Monoclinic Na2Li2Zn2SeS3 from first principles

This crystal was derived from NaLiZnSe2 (P3m1; itself a constructed crystal) by replacing 75% of the Se by S in an ordered pattern.

We optimised the atoms and lattice with plane-wave PBEsol in our DFT code, keeping the symmetry. We then ran G0W0@PBE (VASP) on the result. For comparison we relaxed it with r2SCAN (our DFT code).

Computing times, on virtual CPUs of a shared AMD EPYC server
Method | k-points | One run
PBEsol (our DFT code) | 7×7×7 | 2 min on 1 CPU
r2SCAN (our DFT code) | 7×7×7 | 1.7 min on 1 CPU
HSE06 (our DFT code) | 4×4×4 | 1.8 min on 2 CPUs
G0W0@PBE (VASP) | 3×3×3 | not given
evGW0@r2SCAN (VASP) | 3×3×3 | not given
One run is the wall time to compute the 10-atom cell from scratch, at fixed geometry with those k-points, plus any analysis of its bands, orbitals and charges, which differs between methods. Semilocal runs correct the energies, forces and stresses of HSE06 (our DFT code) for a coarse k-mesh, and a single run's time leaves them out.

The G0W0@PBE gap is rough, as its basis and k-mesh aren't fully converged. The formation energy's elemental references include the S8 molecule.

data_Na2Li2Zn2SeS3
_symmetry_space_group_name_H-M 'Cm'
_symmetry_Int_Tables_number 8
_cell_length_a 15.255
_cell_length_b 3.961
_cell_length_c 6.863
_cell_angle_alpha 90
_cell_angle_beta 116.67
_cell_angle_gamma 90
loop_
_atom_site_label
_atom_site_fract_x
_atom_site_fract_y
_atom_site_fract_z
Li1 0.3319 0 0.0063
Li2 0.832 0 0.4906
Na1 0.0055 0 0.0152
Na2 0.5019 0 0.4923
Zn1 0.7064 0 0.0374
Zn2 0.2064 0 0.5422
S1 0.1468 0 0.8138
S2 0.6475 0 0.3143
S3 0.8756 0 0.2078
Se1 0.383 0 0.717

Property | PBEsol | G0W0@PBE | r2SCAN
Band gap (eV) | 1.33 | 2.94 | 1.94
Formation energy (eV/atom) | −1.049 | n/a | −1.230
Volume per atom (Å³) | 18.53 | n/a | 18.82
Mean static permittivity | 10.0 | n/a | 9.4

In PBEsol the gap is direct in this ordered cell; the valence edge is mainly Se p and S p; the conduction edge is mainly Zn s and S s. The self-consistent evGW0@r2SCAN in the program VASP gives a band gap of 3.40 eV.

At 0 K, PBEsol finds no imaginary vibration at the zone centre. Its PBEsol energy of mixing from NaLiZnSe2 and NaLiZnS2 in the P3m1 structure is +16 meV/atom.